Relaxed surfaces of FeCo3Si4 (R3)

Miller indices refer to the conventional cell with roughly a = 6.2 Å, c = 7.6 Å. A slab's termination, or an adsorbate's site, needn't be the most stable one. Unless it was free, the lattice is the bulk crystal's, which may come from another functional.

A (10-11) slab (24 Co, 8 Fe and 32 Si atoms), relaxed in r2SCAN with the first 32 atoms held:
64
Lattice="6.2249 0 0 0 12.4649 0 0 0 21.7412" pbc="T T F"
Si 4.755 0.625 5.905
Si 1.583 3.77 5.923
Si 4.755 6.858 5.905
Si 1.583 10.003 5.923
Co 0.735 1.58 5.992
Co 3.796 4.702 5.974
Co 0.735 7.812 5.992
Co 3.796 10.934 5.974
Si 5.33 3.088 6.496
Si 2.18 6.184 6.547
Si 5.33 9.32 6.496
Si 2.18 12.416 6.547
Fe 3.137 2.212 6.769
Fe 0.032 5.33 6.795
Fe 3.137 8.445 6.769
Fe 0.032 11.562 6.795
Co 3.966 0.016 8.061
Si 0 0.979 8.099
Co 0.886 3.102 8.064
Si 3.112 4.106 8.106
Co 3.966 6.249 8.061
Si 0 7.211 8.099
Co 0.886 9.335 8.064
Si 3.112 10.338 8.106
Si 2.54 1.586 8.947
Si 5.664 4.697 8.928
Si 2.54 7.818 8.947
Si 5.664 10.93 8.928
Co 4.697 2.461 8.972
Co 1.584 5.574 9.017
Co 4.697 8.694 8.972
Co 1.584 11.806 9.017
Co 0.661 1.561 10.232
Co 3.788 4.678 10.229
Co 0.661 7.794 10.232
Co 3.788 10.91 10.229
Si 4.662 0.602 10.335
Si 1.548 3.708 10.338
Si 4.662 6.835 10.335
Si 1.548 9.94 10.338
Si 5.25 3.131 11.133
Si 5.25 9.364 11.133
Si 2.125 0.023 11.152
Fe 3.107 2.238 11.159
Fe 6.21 5.352 11.157
Si 2.125 6.255 11.152
Fe 3.107 8.47 11.159
Fe 6.21 11.585 11.157
Co 0.907 3.054 12.428
Co 4.009 6.169 12.428
Co 0.907 9.287 12.428
Co 4.009 12.402 12.428
Si 6.217 0.926 12.666
Si 3.107 4.046 12.657
Si 6.217 7.158 12.666
Si 3.107 10.279 12.657
Si 2.507 1.469 13.31
Co 4.63 2.44 13.264
Si 5.606 4.573 13.29
Co 1.516 5.558 13.273
Si 2.507 7.701 13.31
Co 4.63 8.673 13.264
Si 5.606 10.806 13.29
Co 1.516 11.791 13.273

A (10-11) slab with H2O added as an adsorbate (24 Co, 8 Fe, 2 H, 1 O and 32 Si atoms), relaxed in r2SCAN with the first 32 atoms held:
67
Lattice="6.2249 0 0 0 12.4649 0 0 0 21.7412" pbc="T T F"
Si 4.755 0.625 5.905
Si 1.583 3.77 5.923
Si 4.755 6.858 5.905
Si 1.583 10.003 5.923
Co 0.735 1.58 5.992
Co 3.796 4.702 5.974
Co 0.735 7.812 5.992
Co 3.796 10.934 5.974
Si 5.33 3.088 6.496
Si 2.18 6.184 6.547
Si 5.33 9.32 6.496
Si 2.18 12.416 6.547
Fe 3.137 2.212 6.769
Fe 0.032 5.33 6.795
Fe 3.137 8.445 6.769
Fe 0.032 11.562 6.795
Co 3.966 0.016 8.061
Si 0 0.979 8.099
Co 0.886 3.102 8.064
Si 3.112 4.106 8.106
Co 3.966 6.249 8.061
Si 0 7.211 8.099
Co 0.886 9.335 8.064
Si 3.112 10.338 8.106
Si 2.54 1.586 8.947
Si 5.664 4.697 8.928
Si 2.54 7.818 8.947
Si 5.664 10.93 8.928
Co 4.697 2.461 8.972
Co 1.584 5.574 9.017
Co 4.697 8.694 8.972
Co 1.584 11.806 9.017
Co 0.663 1.56 10.233
Co 3.788 4.679 10.229
Co 0.656 7.791 10.229
Co 3.79 10.913 10.23
Si 4.669 0.601 10.331
Si 1.548 3.709 10.336
Si 4.659 6.834 10.335
Si 1.541 9.936 10.329
Si 5.25 3.133 11.134
Si 5.246 9.355 11.127
Si 2.122 0.019 11.176
Fe 3.109 2.243 11.155
Fe 6.208 5.352 11.156
Si 2.121 6.255 11.151
Fe 3.099 8.468 11.154
Fe 6.223 11.586 11.174
Co 0.91 3.054 12.425
Co 4.002 6.176 12.431
Co 0.895 9.279 12.425
Co 4.018 12.417 12.427
Si 3.085 10.297 12.592
Si 0.001 0.932 12.659
Si 3.112 4.049 12.661
Si 6.204 7.158 12.67
Si 2.52 1.497 13.293
Co 4.642 2.447 13.273
Si 5.607 4.578 13.293
Co 1.513 5.561 13.271
Si 2.497 7.706 13.315
Co 4.608 8.687 13.264
Si 5.581 10.807 13.27
Co 1.495 11.786 13.353
H 1.909 10.463 15.449
O 1.935 11.425 15.361
H 2.863 11.669 15.468

A (10-11) slab with H2O added as an adsorbate (24 Co, 8 Fe, 2 H, 1 O and 32 Si atoms, net moment 0.7 μB), relaxed in r2SCAN with the first 32 atoms held:
67
Lattice="6.2249 0 0 0 12.4649 0 0 0 21.7412" pbc="T T F"
Si 2.507 1.483 5.914
Si 5.607 4.587 5.933
Si 2.507 7.715 5.914
Si 5.607 10.819 5.933
Co 4.629 2.463 5.965
Co 1.52 5.582 5.955
Co 4.629 8.696 5.965
Co 1.52 11.815 5.955
Si 6.22 0.957 6.57
Si 3.105 4.073 6.578
Si 6.22 7.19 6.57
Si 3.105 10.306 6.578
Co 0.902 3.076 6.816
Co 4.011 6.191 6.806
Co 0.902 9.309 6.816
Co 4.011 12.423 6.806
Fe 3.112 2.25 8.045
Fe 0 5.379 8.037
Fe 3.112 8.483 8.045
Fe 0 11.611 8.037
Si 2.14 0.042 8.107
Si 5.236 3.148 8.119
Si 2.14 6.275 8.107
Si 5.236 9.381 8.119
Si 4.658 0.614 8.918
Si 1.551 3.709 8.913
Si 4.658 6.847 8.918
Si 1.551 9.941 8.913
Co 0.642 1.576 9.015
Co 3.788 4.722 9.017
Co 0.642 7.808 9.015
Co 3.788 10.954 9.017
Co 1.584 5.59 10.235
Co 1.569 11.822 10.237
Si 2.524 1.601 10.307
Co 4.67 2.473 10.255
Si 5.657 4.732 10.308
Si 2.531 7.836 10.317
Co 4.676 8.704 10.262
Si 5.648 10.957 10.321
Si 6.212 1.009 11.14
Co 0.868 3.165 11.116
Si 0.008 7.246 11.14
Co 0.884 9.407 11.126
Si 3.105 10.353 11.141
Co 3.979 0.058 11.16
Si 3.115 4.134 11.167
Co 3.987 6.28 11.177
Fe 3.116 2.24 12.439
Fe 0.045 5.363 12.441
Fe 3.141 8.469 12.482
Fe 0.024 11.606 12.452
Si 2.179 0.014 12.702
Si 5.281 3.138 12.654
Si 2.177 6.208 12.68
Si 5.336 9.367 12.727
Co 0.681 1.622 13.233
Co 0.759 7.867 13.215
Si 4.718 0.68 13.328
Si 1.573 3.763 13.275
Co 3.797 4.783 13.342
Si 4.785 6.933 13.299
Si 1.587 10.056 13.298
Co 3.789 10.975 13.252
O 3.981 4.355 15.395
H 3.802 3.407 15.473
H 4.919 4.462 15.599

A (10-11) slab with NH3 added as an adsorbate (24 Co, 8 Fe, 3 H, 1 N and 32 Si atoms, net moment 0.2 μB), relaxed in r2SCAN with the first 32 atoms held:
68
Lattice="6.2249 0 0 0 12.4649 0 0 0 21.7412" pbc="T T F"
Si 4.755 0.625 5.905
Si 1.583 3.77 5.923
Si 4.755 6.858 5.905
Si 1.583 10.003 5.923
Co 0.735 1.58 5.992
Co 3.796 4.702 5.974
Co 0.735 7.812 5.992
Co 3.796 10.934 5.974
Si 5.33 3.088 6.496
Si 2.18 6.184 6.547
Si 5.33 9.32 6.496
Si 2.18 12.416 6.547
Fe 3.137 2.212 6.769
Fe 0.032 5.33 6.795
Fe 3.137 8.445 6.769
Fe 0.032 11.562 6.795
Co 3.966 0.016 8.061
Si 0 0.979 8.099
Co 0.886 3.102 8.064
Si 3.112 4.106 8.106
Co 3.966 6.249 8.061
Si 0 7.211 8.099
Co 0.886 9.335 8.064
Si 3.112 10.338 8.106
Si 2.54 1.586 8.947
Si 5.664 4.697 8.928
Si 2.54 7.818 8.947
Si 5.664 10.93 8.928
Co 4.697 2.461 8.972
Co 1.584 5.574 9.017
Co 4.697 8.694 8.972
Co 1.584 11.806 9.017
Co 0.656 1.558 10.229
Co 3.793 4.68 10.23
Co 0.663 7.792 10.232
Co 3.787 10.912 10.229
Si 4.658 0.601 10.335
Si 1.543 3.704 10.33
Si 4.669 6.833 10.332
Si 1.546 9.941 10.337
Si 5.243 3.123 11.129
Si 5.247 9.363 11.134
Si 2.12 0.022 11.152
Fe 3.098 2.237 11.156
Fe 0 5.355 11.178
Si 2.12 6.247 11.178
Fe 3.105 8.475 11.154
Fe 6.207 11.582 11.157
Co 0.893 3.042 12.42
Co 4.014 6.184 12.423
Co 0.906 9.283 12.428
Co 4.002 12.408 12.431
Si 3.079 4.063 12.61
Si 6.205 0.924 12.671
Si 0 7.157 12.673
Si 3.111 10.28 12.66
Si 2.496 1.473 13.314
Co 4.61 2.453 13.268
Si 5.585 4.579 13.268
Si 2.512 7.723 13.287
Co 4.637 8.674 13.276
Si 5.606 10.808 13.294
Co 1.513 11.792 13.273
Co 1.483 5.541 13.368
N 1.873 5.234 15.326
H 2.842 5.463 15.52
H 1.732 4.256 15.554
H 1.291 5.789 15.942

A (10-11) slab with NH3 added as an adsorbate (24 Co, 8 Fe, 3 H, 1 N and 32 Si atoms, net moment 1.6 μB), relaxed in r2SCAN with the first 32 atoms held:
68
Lattice="6.2249 0 0 0 12.4649 0 0 0 21.7412" pbc="T T F"
Si 2.507 1.483 5.914
Si 5.607 4.587 5.933
Si 2.507 7.715 5.914
Si 5.607 10.819 5.933
Co 4.629 2.463 5.965
Co 1.52 5.582 5.955
Co 4.629 8.696 5.965
Co 1.52 11.815 5.955
Si 6.22 0.957 6.57
Si 3.105 4.073 6.578
Si 6.22 7.19 6.57
Si 3.105 10.306 6.578
Co 0.902 3.076 6.816
Co 4.011 6.191 6.806
Co 0.902 9.309 6.816
Co 4.011 12.423 6.806
Fe 3.112 2.25 8.045
Fe 0 5.379 8.037
Fe 3.112 8.483 8.045
Fe 0 11.611 8.037
Si 2.14 0.042 8.107
Si 5.236 3.148 8.119
Si 2.14 6.275 8.107
Si 5.236 9.381 8.119
Si 4.658 0.614 8.918
Si 1.551 3.709 8.913
Si 4.658 6.847 8.918
Si 1.551 9.941 8.913
Co 0.642 1.576 9.015
Co 3.788 4.722 9.017
Co 0.642 7.808 9.015
Co 3.788 10.954 9.017
Co 1.586 5.591 10.23
Co 1.565 11.821 10.238
Si 2.524 1.601 10.305
Co 4.672 2.473 10.252
Si 5.661 4.731 10.302
Si 2.534 7.837 10.318
Co 4.679 8.702 10.262
Si 5.646 10.955 10.325
Si 6.214 1.015 11.144
Co 0.866 3.168 11.117
Si 0.016 7.244 11.135
Co 0.881 9.404 11.136
Si 3.106 10.356 11.142
Co 3.979 0.059 11.158
Si 3.118 4.137 11.167
Co 3.984 6.274 11.188
Fe 3.117 2.246 12.418
Fe 0.05 5.366 12.434
Fe 3.131 8.479 12.487
Fe 0.021 11.615 12.458
Si 5.269 3.148 12.647
Si 2.178 0.036 12.71
Si 2.18 6.213 12.696
Si 5.33 9.381 12.73
Co 0.67 1.64 13.245
Co 0.74 7.869 13.229
Si 4.708 0.693 13.324
Si 1.595 3.774 13.265
Si 4.773 6.932 13.283
Si 1.582 10.068 13.302
Co 3.784 10.986 13.253
Co 3.818 4.807 13.355
N 4.004 4.396 15.316
H 3.708 3.441 15.493
H 4.982 4.475 15.575
H 3.468 5.008 15.919
